Relaxed structures from a DFT study of interstitial H in amorphous In-Ga-Zn oxide (In:Ga:Zn = 1:1:4)

They can include metastable forms and reference structures, such as a clean host or a free molecule. Learned potentials proposed many of the starting structures, and made any amorphous part.

A periodic cell (Ga12HIn12O84Zn48, charge -1), relaxed in HSE06:
157
Lattice="12.5053 0 0 0 12.5053 0 0 0 12.5053" pbc="T T T"
O 5.7 5.279 0.032
O 0.434 7.806 0.052
O 1.161 1.889 0.301
Zn 11.061 7.403 0.422
O 5.279 11.036 0.471
In 7.833 5.409 0.625
O 9.937 5.696 0.593
O 5.586 8.16 0.627
Zn 3.648 8.453 0.585
Zn 6.776 9.83 0.604
Ga 3.649 5.163 0.705
Zn 1.165 9.463 0.748
H 8.341 10.421 0.677
O 10.606 12.287 0.823
O 1.72 5.288 1.039
O 6.016 2.769 1.181
O 0.533 11.191 1.197
Ga 7.498 1.722 1.257
In 10.879 1.841 1.318
Zn 1.183 3.486 1.426
Zn 1.397 0.405 1.629
O 8.988 2.683 1.719
O 3.265 0.767 1.972
O 2.362 8.404 2.031
Zn 1.108 6.823 2.146
In 5.031 12.265 2.057
O 11.803 3.562 2.225
Zn 10.709 5.142 2.337
O 11.645 6.872 2.331
O 4.211 5.098 2.441
O 7.088 5.926 2.455
Zn 5.983 7.53 2.466
Zn 5.872 4.169 2.554
O 6.93 9.348 2.639
O 6.956 0.559 2.655
O 12.29 0.883 2.777
In 11.437 11.423 2.769
O 1.893 3.249 3.368
O 11.934 9.452 3.419
O 9.46 11.097 3.487
Zn 2.969 1.645 3.724
Zn 8.797 3.174 3.66
Ga 10.995 7.898 3.719
O 9.161 7.961 3.725
Ga 8.399 9.63 3.709
Zn 3 4.833 3.932
O 9.596 4.922 3.938
Zn 2.949 8.171 3.87
O 4.921 11.384 3.879
Zn 8.551 0.182 4.037
In 12.456 2.779 4.029
O 6.892 3.363 4
Zn 8.165 6.233 4.064
O 1.795 6.462 4.143
O 4.893 7.927 4.085
O 9.816 1.624 4.162
Zn 5.686 9.703 4.227
Zn 6.213 1.524 4.271
O 4.505 2.125 4.748
O 2.223 0.278 4.936
Zn 0.572 9.713 4.983
O 2.523 9.62 5.12
Zn 3.46 11.356 5.117
O 11.381 6.913 5.222
O 7.396 9.939 5.322
O 12.14 11.391 5.376
Zn 5.877 4.073 5.516
O 12.273 4.441 5.469
O 7.335 0.612 5.632
O 4.156 5.114 5.556
O 6.891 5.882 5.555
Ga 0.604 6.273 5.57
O 12.282 1.8 5.814
Zn 10.36 4.992 5.755
Zn 5.096 6.899 5.763
Ga 0.747 0.232 5.982
Zn 10.349 1.67 6.01
O 0.702 8.223 6.346
O 9.94 9.301 6.399
Zn 4.152 1.942 6.587
Zn 10.655 11.097 6.614
O 4.592 10.866 6.676
In 6.454 11.636 6.747
O 9.386 3.222 6.786
Zn 11.295 8.052 6.902
Ga 8.22 9.121 6.86
O 2.361 2.896 6.963
O 6.011 2.87 7.087
Zn 0.416 3.346 7.059
Zn 3.022 4.691 7.064
O 9.529 6.156 7.096
O 9.713 0.249 7.183
Ga 7.703 6.1 7.204
In 2.518 8.846 7.168
O 1.286 5.689 7.26
O 4.296 7.804 7.316
In 7.862 1.813 7.471
O 7.1 7.822 7.457
O 1.028 0.249 7.769
O 7.402 10.3 8.038
O 3.991 0.851 8.168
Zn 3.719 11.453 8.332
Zn 2.187 1.593 8.444
O 11.268 10.831 8.467
O 6.818 0.277 8.634
Zn 10.14 3.533 8.598
O 7.079 5.113 8.576
O 2.166 10.337 8.588
O 11.983 3.006 8.713
Zn 5.611 3.877 8.724
O 11.818 7.524 8.785
O 3.887 4.801 8.853
Ga 0.835 6.48 8.888
Zn 10.103 6.62 8.926
Zn 3.89 6.729 8.95
In 5.987 8.969 8.982
Zn 0.536 11.427 9.056
In 10.342 0.219 9.198
O 2.188 7.707 9.192
O 9.071 1.957 9.313
O 9.236 8.306 9.346
Zn 5.221 0.963 9.685
O 4.864 10.62 9.735
Zn 7.62 11.28 9.759
O 9.905 5.007 9.869
O 5.3 7.378 10.019
In 10.9 9.454 10.004
O 2.053 2.374 10.166
O 6.005 2.667 10.226
Zn 7.94 5.255 10.213
Zn 2.714 4.196 10.285
O 1.092 5.335 10.311
Zn 1.907 9.304 10.303
O 12.066 0.349 10.407
O 9.414 11.368 10.501
In 0.068 2.365 10.641
Zn 7.898 2.157 10.825
O 0.184 10.204 10.79
O 7.118 9.605 10.854
Ga 8.469 8.382 11.039
O 4.028 0.378 11.176
Ga 4.262 11.083 11.439
O 7.602 6.809 11.502
O 8.111 3.951 11.67
Zn 10.138 4.34 11.687
Ga 5.55 6.924 11.731
Zn 1.498 6.409 11.845
Zn 2.913 1.738 11.937
Zn 5.524 3.387 11.931
O 10.082 8.677 11.879
O 2.912 9.846 11.887
O 11.093 2.77 11.957
O 3.543 3.684 12.047
Zn 12.063 11.702 12.017
O 3.513 6.699 12.113
O 7.799 0.813 12.206
Zn 8.951 11.748 12.397

A periodic cell (Ga12HIn12O84Zn48, charge +1), relaxed in r2SCAN:
157
Lattice="12.5053 0 0 0 12.5053 0 0 0 12.5053" pbc="T T T"
O 0.481 7.796 0.047
O 1.271 1.826 0.275
Zn 11.148 7.272 0.421
Ga 3.699 5.178 0.606
In 7.818 5.492 0.579
O 9.941 5.67 0.558
Zn 3.519 8.487 0.569
O 5.386 11.101 0.602
O 10.51 12.156 0.732
O 5.468 8.079 0.769
Zn 6.683 9.665 0.821
O 1.789 5.208 1.023
O 5.993 2.783 1.114
Ga 7.45 1.683 1.187
O 0.519 11.104 1.245
In 10.821 1.743 1.294
Zn 0.883 9.252 1.257
Zn 1.233 3.406 1.417
Zn 1.455 0.315 1.582
O 8.95 2.65 1.65
O 11.827 3.499 2.139
O 2.368 8.269 2.12
O 3.263 0.528 2.171
Zn 1.183 6.606 2.245
Zn 10.705 5.052 2.287
O 11.724 6.743 2.311
In 5.093 12.126 2.311
O 4.287 5.244 2.401
O 7.062 5.882 2.432
Zn 5.456 7 2.438
Zn 5.905 4.106 2.514
O 6.998 0.573 2.66
O 12.33 0.84 2.7
O 7.042 9.643 2.675
In 11.508 11.394 2.841
O 12.082 9.33 3.298
O 1.923 3.181 3.359
Zn 8.797 3.201 3.571
O 9.576 11.15 3.562
Ga 11.048 7.81 3.655
O 9.219 7.984 3.653
Zn 2.935 1.54 3.805
Ga 8.511 9.683 3.751
Zn 8.636 0.268 3.945
Zn 3.043 4.723 3.925
O 9.584 4.948 3.882
O 9.947 1.713 4.045
In 12.413 2.724 3.979
O 6.914 3.362 3.975
Zn 8.163 6.29 3.988
Zn 2.925 8.092 3.976
O 4.885 7.873 4.094
O 1.822 6.354 4.188
Zn 5.796 9.565 4.184
Zn 6.223 1.551 4.268
O 5.143 11.387 4.264
O 4.506 2.188 4.705
Zn 0.587 9.601 4.99
O 2.412 0.227 5.215
O 11.395 6.822 5.167
O 2.554 9.559 5.207
O 7.488 9.93 5.346
Zn 3.559 11.214 5.347
O 12.195 11.298 5.328
O 7.453 0.684 5.539
Zn 5.856 4.077 5.458
O 12.247 4.346 5.491
O 4.131 5.099 5.55
O 6.888 5.872 5.485
Ga 0.591 6.138 5.582
Zn 10.319 4.933 5.717
O 12.332 1.701 5.759
Zn 5.093 6.848 5.775
Zn 10.366 1.662 5.926
Ga 0.778 0.135 6.01
O 0.67 8.155 6.363
O 10.029 9.282 6.395
Zn 4.082 1.916 6.532
In 6.535 11.613 6.522
O 9.444 3.269 6.7
Zn 10.765 11.05 6.717
Zn 11.245 7.895 6.848
Ga 8.324 9.163 6.921
O 2.317 2.873 6.997
O 5.962 2.93 7.037
O 4.767 10.574 6.951
O 9.854 0.247 7.113
Zn 0.352 3.195 7.068
Zn 3.012 4.661 7.081
Ga 7.708 6.12 7.122
O 9.548 6.204 7.077
O 1.258 5.616 7.29
O 4.272 7.734 7.344
O 7.123 7.853 7.321
In 2.442 8.788 7.262
In 7.835 1.902 7.378
O 0.834 0.193 7.833
O 7.43 10.336 8.033
O 3.908 0.809 8.103
O 6.676 0.404 8.342
Zn 2.104 1.496 8.419
In 5.706 9.04 8.425
Zn 3.872 11.45 8.494
Zn 10.114 3.62 8.553
O 7.057 5.224 8.554
O 11.221 10.774 8.629
O 11.831 2.665 8.714
Zn 5.62 3.944 8.663
O 2.324 10.336 8.685
O 11.792 7.415 8.785
O 3.892 4.852 8.864
Ga 0.832 6.389 8.918
Zn 9.945 6.689 8.947
In 10.607 0.584 9.029
Zn 3.917 6.746 9.123
O 9.008 2.072 9.208
O 2.15 7.673 9.234
Zn 0.566 11.362 9.169
O 9.231 8.436 9.433
Zn 5.188 1.098 9.551
Zn 7.232 11.504 9.62
H 9.521 11.007 9.657
O 9.916 5.042 9.853
O 5.346 10.773 9.86
O 5.285 7.738 10.015
In 11.242 9.131 9.987
O 2.073 2.349 10.118
O 6.03 2.721 10.144
O 9.13 11.772 10.119
Zn 7.922 5.339 10.192
Zn 2.731 4.166 10.257
O 1.055 5.241 10.341
Zn 2.062 9.274 10.421
O 12.09 0.29 10.503
Zn 7.912 2.185 10.77
In 0.135 2.308 10.759
O 0.34 10.167 10.805
O 4.125 0.41 11.099
Ga 8.614 8.517 11.198
O 7.596 6.978 11.498
Ga 4.483 11.161 11.514
O 8.072 4.013 11.616
Zn 10.113 4.293 11.659
Ga 5.54 7.067 11.681
Zn 1.482 6.365 11.849
O 3.184 9.888 11.815
O 7.831 10.051 11.837
Zn 2.997 1.721 11.864
O 11.04 2.704 11.931
Zn 5.581 3.431 11.854
O 10.331 8.637 11.876
O 3.586 3.667 12
O 3.481 6.724 12.019
O 7.779 0.806 12.118
Zn 12.068 11.561 12.051
Zn 8.911 11.707 12.184
O 5.685 5.359 12.419

A periodic cell (Ga12HIn12O84Zn48, charge +1), relaxed in HSE06:
157
Lattice="12.5053 0 0 0 12.5053 0 0 0 12.5053" pbc="T T T"
O 0.477 7.779 0.055
O 1.269 1.822 0.281
Zn 11.14 7.276 0.43
Zn 3.523 8.485 0.548
Ga 3.698 5.179 0.601
In 7.821 5.512 0.572
O 9.935 5.672 0.572
O 5.368 11.097 0.6
O 10.513 12.156 0.728
O 5.463 8.076 0.757
Zn 6.671 9.668 0.824
O 1.791 5.202 1.022
O 6.005 2.781 1.11
Ga 7.45 1.675 1.196
Zn 0.896 9.257 1.227
O 0.514 11.103 1.213
In 10.829 1.751 1.293
Zn 1.226 3.402 1.429
Zn 1.44 0.318 1.59
O 8.96 2.611 1.665
O 2.368 8.279 2.104
O 3.247 0.527 2.185
O 11.825 3.493 2.168
Zn 1.181 6.615 2.231
Zn 10.713 5.059 2.3
O 11.721 6.757 2.321
In 5.07 12.136 2.289
O 4.29 5.238 2.388
O 7.071 5.877 2.42
Zn 5.463 6.995 2.427
Zn 5.913 4.105 2.502
O 6.97 0.568 2.657
O 12.294 0.821 2.692
O 7.061 9.591 2.669
In 11.456 11.382 2.73
O 12.057 9.361 3.301
O 1.915 3.169 3.371
O 9.564 11.144 3.527
Zn 8.796 3.193 3.578
Ga 11.054 7.824 3.663
O 9.229 7.983 3.675
Ga 8.515 9.674 3.748
Zn 2.938 1.532 3.827
Zn 8.63 0.258 3.95
Zn 3.041 4.728 3.915
O 9.581 4.94 3.887
In 12.417 2.716 3.988
O 6.906 3.359 3.972
Zn 8.164 6.282 3.985
Zn 2.927 8.098 3.958
O 9.925 1.703 4.073
O 4.885 7.868 4.083
O 1.819 6.354 4.178
Zn 5.805 9.563 4.165
O 5.111 11.36 4.204
Zn 6.229 1.547 4.276
O 4.511 2.166 4.723
Zn 0.583 9.629 4.987
O 2.406 0.223 5.237
O 11.405 6.83 5.167
O 2.553 9.555 5.198
O 7.494 9.94 5.34
Zn 3.558 11.209 5.319
O 12.208 11.289 5.42
Zn 5.863 4.071 5.467
O 12.246 4.344 5.492
O 4.131 5.089 5.546
O 6.892 5.869 5.494
O 7.444 0.665 5.554
Ga 0.592 6.139 5.572
Zn 10.319 4.926 5.718
O 12.335 1.7 5.757
Zn 5.091 6.84 5.761
Zn 10.369 1.659 5.941
Ga 0.78 0.138 6.041
O 0.681 8.157 6.352
O 10.024 9.282 6.416
Zn 4.082 1.922 6.549
In 6.551 11.607 6.547
O 9.431 3.256 6.715
Zn 11.263 7.911 6.84
Zn 10.761 11.05 6.752
Ga 8.317 9.157 6.905
O 4.787 10.585 6.933
O 2.317 2.878 7.02
O 5.979 2.93 7.048
O 9.851 0.254 7.139
Zn 0.352 3.188 7.07
Zn 3.009 4.666 7.083
Ga 7.709 6.12 7.127
O 9.544 6.192 7.076
In 2.444 8.787 7.242
O 1.261 5.63 7.278
O 4.275 7.752 7.332
O 7.125 7.852 7.315
In 7.834 1.894 7.386
O 0.836 0.218 7.859
O 7.426 10.316 8.031
O 3.919 0.807 8.118
O 6.691 0.395 8.35
Zn 2.125 1.5 8.439
In 5.709 9.031 8.416
Zn 3.882 11.441 8.473
Zn 10.099 3.617 8.565
O 7.061 5.241 8.565
O 2.318 10.339 8.642
O 11.819 2.668 8.725
Zn 5.633 3.953 8.67
O 11.188 10.767 8.666
O 11.803 7.426 8.782
O 3.898 4.86 8.86
Ga 0.845 6.407 8.902
Zn 9.969 6.681 8.931
In 10.588 0.605 9.039
Zn 3.923 6.756 9.108
Zn 0.541 11.354 9.146
O 8.995 2.071 9.218
O 2.161 7.684 9.21
O 9.244 8.412 9.458
Zn 5.197 1.093 9.563
Zn 7.246 11.483 9.613
H 9.569 11.036 9.662
O 9.909 5.046 9.86
O 5.342 10.767 9.852
O 5.296 7.736 10.008
In 11.237 9.119 9.994
O 2.054 2.362 10.133
O 9.134 11.773 10.125
O 6.028 2.724 10.151
Zn 7.928 5.347 10.203
Zn 2.729 4.173 10.251
O 1.067 5.265 10.32
Zn 2.071 9.299 10.384
O 12.06 0.303 10.5
Zn 7.901 2.193 10.781
In 0.124 2.3 10.754
O 0.338 10.158 10.782
O 4.123 0.408 11.109
Ga 8.624 8.519 11.21
O 7.6 6.985 11.507
Ga 4.48 11.161 11.505
O 8.074 4.022 11.633
Zn 10.109 4.298 11.666
Ga 5.541 7.068 11.674
Zn 1.484 6.358 11.849
O 3.183 9.889 11.796
O 7.838 10.043 11.85
Zn 2.99 1.732 11.861
Zn 5.583 3.443 11.86
O 10.337 8.652 11.886
O 11.075 2.732 11.957
O 3.592 3.675 11.996
O 3.484 6.718 12.014
Zn 12.075 11.562 12.023
O 7.778 0.807 12.127
Zn 8.904 11.71 12.18
O 5.692 5.369 12.415

A periodic cell (Ga12HIn12O84Zn48, charge +1), relaxed in r2SCAN:
157
Lattice="12.5053 0 0 0 12.5053 0 0 0 12.5053" pbc="T T T"
O 0.518 7.789 0.132
O 1.228 1.829 0.225
Zn 11.153 7.32 0.384
Ga 3.694 5.13 0.604
In 7.825 5.449 0.61
O 9.953 5.691 0.578
Zn 3.5 8.46 0.58
O 5.337 11.055 0.61
O 5.434 8.023 0.809
O 10.499 12.139 0.753
Zn 6.631 9.628 0.855
O 1.783 5.173 0.983
O 6.004 2.719 1.123
Ga 7.464 1.62 1.216
In 10.827 1.748 1.216
O 0.517 11.125 1.223
Zn 1.219 3.382 1.412
Zn 0.885 9.274 1.367
Zn 1.436 0.324 1.53
O 8.957 2.602 1.683
O 3.243 0.642 2.071
O 11.803 3.509 2.123
Zn 1.2 6.594 2.184
O 2.383 8.256 2.161
Zn 10.719 5.08 2.302
O 11.739 6.755 2.34
In 5.021 12.165 2.259
O 4.3 5.182 2.4
Zn 5.915 4.053 2.515
O 7.094 5.84 2.47
Zn 5.473 6.949 2.477
O 12.299 0.875 2.65
O 6.971 0.526 2.687
O 7.096 9.46 2.673
In 11.465 11.444 2.81
O 12.116 9.403 3.247
O 1.875 3.158 3.38
Zn 8.819 3.199 3.581
O 9.55 11.147 3.603
Ga 11.133 7.866 3.662
Zn 2.891 1.504 3.796
O 9.306 7.973 3.763
Ga 8.521 9.653 3.781
In 12.349 2.669 3.942
Zn 3.12 4.628 3.943
Zn 8.602 0.261 4.014
O 6.931 3.322 3.984
O 9.652 4.943 3.951
Zn 8.219 6.29 3.999
Zn 2.947 7.989 4.002
O 9.93 1.706 4.136
O 1.871 6.234 4.123
O 4.902 7.828 4.132
Zn 5.784 9.547 4.12
O 5.002 11.291 4.138
Zn 6.184 1.531 4.268
O 4.462 2.177 4.683
O 2.32 0.083 5.042
Zn 0.539 9.728 4.985
O 11.861 7.234 5.232
O 12.077 11.432 5.19
O 2.449 9.384 5.271
O 7.426 9.953 5.327
Zn 3.495 11.103 5.313
Zn 5.951 4.102 5.486
O 12.175 4.346 5.522
O 6.978 5.838 5.492
Ga 0.63 5.934 5.452
O 7.363 0.65 5.579
O 4.215 5.11 5.564
O 12.336 1.729 5.771
Zn 10.226 4.791 5.83
Zn 5.167 6.883 5.851
Ga 0.761 0.136 5.97
Zn 10.384 1.652 6.009
O 9.935 9.288 6.393
Zn 4.181 2.018 6.549
Zn 10.619 11.098 6.512
In 6.478 11.599 6.615
O 9.424 3.227 6.797
Zn 11.163 7.902 6.909
Ga 8.224 9.124 6.868
O 0.372 9.151 6.92
O 4.673 10.6 6.937
O 2.373 2.981 6.975
O 9.613 6.252 7.038
O 9.722 0.233 7.119
O 6.012 2.924 7.057
Zn 0.414 3.151 7.07
Zn 3.041 4.792 7.088
Ga 7.762 6.119 7.142
O 1.397 6.007 7.165
O 7.013 7.806 7.241
In 7.847 1.822 7.442
O 4.229 7.753 7.408
In 2.444 8.884 7.39
H 12.462 9.838 7.508
O 1.013 0.207 7.763
O 7.363 10.258 8.033
O 4.033 0.86 8.088
O 11.405 10.817 8.345
Zn 2.222 1.545 8.377
O 6.789 0.3 8.484
O 7.111 5.194 8.549
In 5.667 9.002 8.491
Zn 3.889 11.508 8.542
O 11.96 2.878 8.702
Zn 10.155 3.516 8.652
Zn 5.631 3.952 8.685
O 11.733 7.476 8.792
O 2.361 10.417 8.849
O 3.907 4.875 8.879
Ga 0.785 6.492 8.894
Zn 9.987 6.662 9.018
In 10.389 0.233 9.123
Zn 3.845 6.767 9.214
Zn 0.629 11.468 9.184
O 9.069 1.95 9.278
O 2.115 7.745 9.291
O 9.086 8.343 9.415
Zn 5.286 1.029 9.613
Zn 7.426 11.289 9.718
O 9.892 5.003 9.868
In 10.855 9.48 9.904
O 5.357 10.723 9.871
O 2.088 2.331 10.097
O 6.074 2.711 10.15
O 5.307 7.668 10.053
Zn 2.716 4.156 10.245
Zn 7.911 5.3 10.221
O 9.34 11.324 10.242
O 1.078 5.296 10.267
O 12.059 0.278 10.437
Zn 1.877 9.309 10.525
In 0.112 2.289 10.66
Zn 7.944 2.157 10.821
O 0.145 10.177 10.753
O 4.118 0.364 11.087
Ga 8.533 8.463 11.217
O 7.567 6.907 11.536
Ga 4.456 11.1 11.501
O 8.097 3.979 11.653
Zn 10.138 4.319 11.686
Ga 5.527 7.01 11.726
Zn 2.979 1.69 11.846
Zn 1.475 6.372 11.821
O 10.255 8.633 11.848
O 7.708 9.988 11.823
O 11.04 2.705 11.877
Zn 5.581 3.38 11.868
O 3.121 9.869 11.85
O 3.59 3.63 11.981
O 3.48 6.684 12.017
Zn 12.028 11.544 12.043
O 7.807 0.753 12.144
Zn 8.919 11.627 12.16
O 5.68 5.3 12.461

A periodic cell (Ga12HIn12O84Zn48, charge +1), relaxed in HSE06:
157
Lattice="12.5053 0 0 0 12.5053 0 0 0 12.5053" pbc="T T T"
O 1.231 1.815 0.232
O 0.512 7.769 0.164
Zn 11.143 7.318 0.4
Ga 3.692 5.13 0.596
In 7.824 5.469 0.6
O 9.944 5.688 0.59
Zn 3.493 8.463 0.571
O 5.334 11.059 0.6
O 10.504 12.152 0.749
O 5.425 8.024 0.803
Zn 6.621 9.628 0.859
O 1.787 5.167 0.985
O 6.019 2.721 1.115
Ga 7.465 1.614 1.216
In 10.836 1.751 1.218
O 0.506 11.128 1.226
Zn 1.212 3.376 1.41
Zn 0.873 9.276 1.379
Zn 1.432 0.323 1.54
O 8.967 2.567 1.689
O 3.241 0.63 2.087
O 11.802 3.502 2.145
Zn 1.196 6.603 2.17
O 2.381 8.269 2.158
In 5.009 12.161 2.241
Zn 10.721 5.079 2.313
O 4.303 5.177 2.385
O 11.731 6.756 2.357
Zn 5.924 4.053 2.501
O 7.1 5.838 2.455
Zn 5.472 6.942 2.467
O 6.946 0.524 2.68
O 12.282 0.872 2.656
O 7.111 9.432 2.669
In 11.453 11.447 2.792
O 12.103 9.415 3.253
O 1.878 3.15 3.383
Zn 8.816 3.183 3.58
O 9.546 11.137 3.571
Ga 11.135 7.872 3.67
Zn 2.905 1.499 3.808
O 9.312 7.97 3.777
Ga 8.527 9.644 3.775
In 12.369 2.667 3.942
Zn 3.117 4.641 3.929
Zn 8.588 0.242 4.007
O 6.923 3.324 3.98
O 9.642 4.929 3.954
Zn 8.217 6.278 3.995
Zn 2.946 8 3.995
O 1.866 6.238 4.12
O 4.899 7.821 4.124
Zn 5.797 9.54 4.108
O 4.967 11.251 4.078
O 9.9 1.684 4.151
Zn 6.196 1.53 4.275
O 4.473 2.149 4.703
Zn 0.537 9.746 4.989
O 2.309 0.083 5.055
O 11.867 7.24 5.234
O 12.078 11.441 5.206
O 2.444 9.385 5.276
O 7.433 9.96 5.319
Zn 3.497 11.107 5.291
Ga 0.627 5.937 5.446
Zn 5.959 4.098 5.492
O 12.176 4.351 5.511
O 6.979 5.841 5.504
O 7.357 0.632 5.593
O 4.215 5.1 5.561
O 12.332 1.739 5.762
Zn 10.222 4.777 5.83
Zn 5.16 6.874 5.838
Ga 0.755 0.15 5.978
Zn 10.38 1.645 6.008
O 9.93 9.29 6.402
Zn 10.629 11.093 6.526
Zn 4.187 2.026 6.567
In 6.493 11.598 6.639
O 9.417 3.213 6.807
Zn 11.166 7.909 6.906
Ga 8.219 9.127 6.852
O 0.379 9.155 6.923
O 4.69 10.624 6.916
O 2.373 2.979 6.987
O 9.611 6.24 7.042
O 9.728 0.228 7.132
O 6.031 2.923 7.068
Zn 0.413 3.161 7.064
Zn 3.04 4.788 7.087
Ga 7.764 6.123 7.148
O 1.392 5.994 7.157
O 7.026 7.809 7.245
In 7.85 1.814 7.448
O 4.236 7.78 7.4
In 2.449 8.899 7.382
H 12.463 9.825 7.515
O 0.99 0.233 7.768
O 7.359 10.245 8.033
O 4.033 0.862 8.103
Zn 2.227 1.546 8.385
O 11.394 10.799 8.36
O 6.798 0.296 8.488
In 5.678 8.989 8.491
Zn 3.908 11.501 8.528
O 7.109 5.217 8.559
O 11.973 2.927 8.71
Zn 10.151 3.504 8.661
Zn 5.644 3.963 8.688
O 11.745 7.473 8.784
O 2.357 10.433 8.82
O 3.91 4.88 8.875
Ga 0.799 6.504 8.88
Zn 10.011 6.651 9.01
In 10.362 0.205 9.128
Zn 3.849 6.776 9.197
Zn 0.611 11.475 9.169
O 9.071 1.934 9.283
O 2.122 7.762 9.264
O 9.111 8.33 9.441
Zn 5.289 1.039 9.618
Zn 7.421 11.275 9.719
O 9.879 5.001 9.874
In 10.862 9.469 9.915
O 5.353 10.71 9.863
O 5.31 7.667 10.049
O 2.064 2.338 10.104
O 6.079 2.717 10.153
Zn 2.709 4.159 10.237
Zn 7.914 5.311 10.23
O 9.332 11.31 10.249
O 1.097 5.326 10.257
O 12.028 0.285 10.425
Zn 1.889 9.339 10.495
In 0.093 2.28 10.64
O 0.144 10.18 10.747
Zn 7.942 2.162 10.824
O 4.116 0.361 11.086
Ga 8.546 8.467 11.229
O 7.569 6.919 11.543
Ga 4.455 11.102 11.493
O 8.096 3.987 11.666
Zn 10.131 4.318 11.691
Ga 5.522 7.016 11.724
Zn 2.969 1.698 11.833
Zn 1.476 6.371 11.828
O 3.126 9.871 11.835
O 7.716 9.981 11.839
O 11.082 2.732 11.905
Zn 5.584 3.394 11.87
O 10.263 8.641 11.861
O 3.596 3.637 11.972
O 3.482 6.685 12.019
Zn 12.027 11.549 12.038
O 7.805 0.754 12.145
Zn 8.916 11.63 12.166
O 5.685 5.313 12.454

A periodic cell (Ga12HIn12O84Zn48, charge +1), relaxed in r2SCAN:
157
Lattice="12.5053 0 0 0 12.5053 0 0 0 12.5053" pbc="T T T"
O 1.26 1.807 0.216
Zn 11.214 7.37 0.275
O 9.998 5.715 0.483
Zn 3.517 8.46 0.525
Ga 3.736 5.146 0.603
In 7.864 5.437 0.56
O 5.244 11.014 0.554
O 10.508 12.155 0.735
O 5.446 8.017 0.766
Zn 6.607 9.64 0.791
O 1.803 5.2 1.022
O 6.02 2.733 1.089
Ga 7.492 1.646 1.167
In 10.858 1.768 1.231
O 0.523 11.106 1.178
Zn 1.268 3.373 1.377
Zn 0.895 9.247 1.361
Zn 1.46 0.309 1.525
O 8.98 2.638 1.619
O 3.258 0.573 2.12
O 11.852 3.533 2.081
O 2.388 8.232 2.116
Zn 10.768 5.119 2.205
O 11.802 6.829 2.178
In 5.081 12.139 2.219
Zn 1.254 6.548 2.311
O 4.313 5.21 2.402
O 7.1 5.851 2.401
Zn 5.483 6.962 2.448
Zn 5.934 4.065 2.49
O 7.021 0.534 2.627
O 7.065 9.674 2.619
O 12.341 0.87 2.658
In 11.487 11.432 2.734
O 12.119 9.375 3.234
O 1.936 3.197 3.342
Zn 8.847 3.217 3.534
Ga 11.08 7.842 3.562
O 9.249 8.008 3.566
O 9.619 11.165 3.617
Ga 8.523 9.702 3.706
Zn 2.961 1.556 3.768
O 9.659 4.963 3.814
In 12.407 2.77 3.931
O 6.965 3.326 3.94
Zn 8.22 6.293 3.936
Zn 8.655 0.286 3.981
Zn 3.11 4.694 3.966
Zn 2.989 8.098 3.982
O 9.974 1.729 4.063
O 4.944 7.877 4.094
Zn 5.806 9.607 4.128
Zn 6.23 1.522 4.212
O 1.886 6.351 4.206
O 5.095 11.393 4.15
O 4.538 2.252 4.626
Zn 0.62 9.627 4.946
O 11.418 6.875 5.08
O 2.486 0.267 5.242
O 2.567 9.567 5.186
O 7.487 9.952 5.295
Zn 3.598 11.204 5.335
O 12.258 11.348 5.279
Zn 5.938 4.081 5.434
O 12.273 4.417 5.423
O 6.981 5.824 5.427
O 7.415 0.677 5.54
O 4.222 5.143 5.562
Ga 0.612 6.217 5.57
O 12.383 1.773 5.733
Zn 10.339 4.972 5.682
Zn 5.194 6.908 5.814
Ga 0.816 0.205 5.906
Zn 10.422 1.72 5.948
O 0.674 8.158 6.319
O 9.985 9.286 6.349
Zn 4.202 1.963 6.469
Zn 10.696 11.091 6.49
In 6.596 11.607 6.602
O 9.47 3.29 6.712
Zn 11.229 7.921 6.811
Ga 8.27 9.092 6.833
O 2.451 2.959 6.948
O 4.811 10.582 6.898
O 9.785 0.261 7.04
O 6.022 2.925 7.032
Zn 0.506 3.407 6.988
O 9.58 6.257 7.027
Zn 3.096 4.781 7.099
Ga 7.749 6.093 7.088
O 7.004 7.799 7.154
O 1.244 5.629 7.299
In 2.394 8.842 7.293
In 7.886 1.871 7.382
O 4.201 7.745 7.372
O 0.857 0.46 7.816
O 4.072 0.814 8.037
H 0.181 1.168 8.013
O 7.428 10.229 8.02
O 11.374 10.865 8.322
Zn 2.39 1.65 8.405
In 5.678 8.994 8.414
O 6.862 0.305 8.459
Zn 10.242 3.501 8.541
O 7.093 5.206 8.519
O 2.24 10.538 8.464
Zn 3.907 11.443 8.453
O 12.034 2.712 8.57
Zn 5.63 3.946 8.665
O 11.744 7.526 8.748
O 3.914 4.895 8.907
Ga 0.759 6.469 8.913
Zn 10.008 6.66 8.945
In 10.338 0.21 9.087
Zn 0.608 11.364 9.123
O 9.101 1.982 9.223
Zn 3.823 6.807 9.209
O 2.073 7.758 9.268
O 9.072 8.319 9.372
Zn 5.328 0.981 9.573
Zn 7.409 11.248 9.715
O 9.971 4.975 9.782
In 10.823 9.484 9.816
O 5.32 10.716 9.812
O 5.317 7.688 10.015
O 2.093 2.371 10.108
O 6.064 2.69 10.124
Zn 7.974 5.29 10.148
O 9.326 11.315 10.231
Zn 2.714 4.206 10.275
O 1.031 5.283 10.314
O 12.053 0.278 10.382
In 0.116 2.27 10.641
O 0.093 10.2 10.7
Zn 7.955 2.163 10.76
Zn 1.606 9.026 10.768
O 4.097 0.35 11.028
Ga 8.53 8.461 11.173
Ga 4.38 11.07 11.431
O 7.583 6.895 11.49
O 8.135 3.985 11.585
Zn 10.179 4.319 11.615
Ga 5.557 7.001 11.675
O 3.065 9.813 11.746
Zn 3 1.686 11.821
Zn 5.579 3.379 11.833
O 10.253 8.664 11.795
O 7.687 9.991 11.761
O 11.074 2.707 11.87
Zn 1.472 6.308 11.884
O 3.582 3.634 12.002
O 3.489 6.667 11.984
Zn 12.017 11.566 11.996
O 7.81 0.764 12.095
Zn 8.922 11.641 12.136
O 5.694 5.295 12.426
O 0.595 7.938 12.365
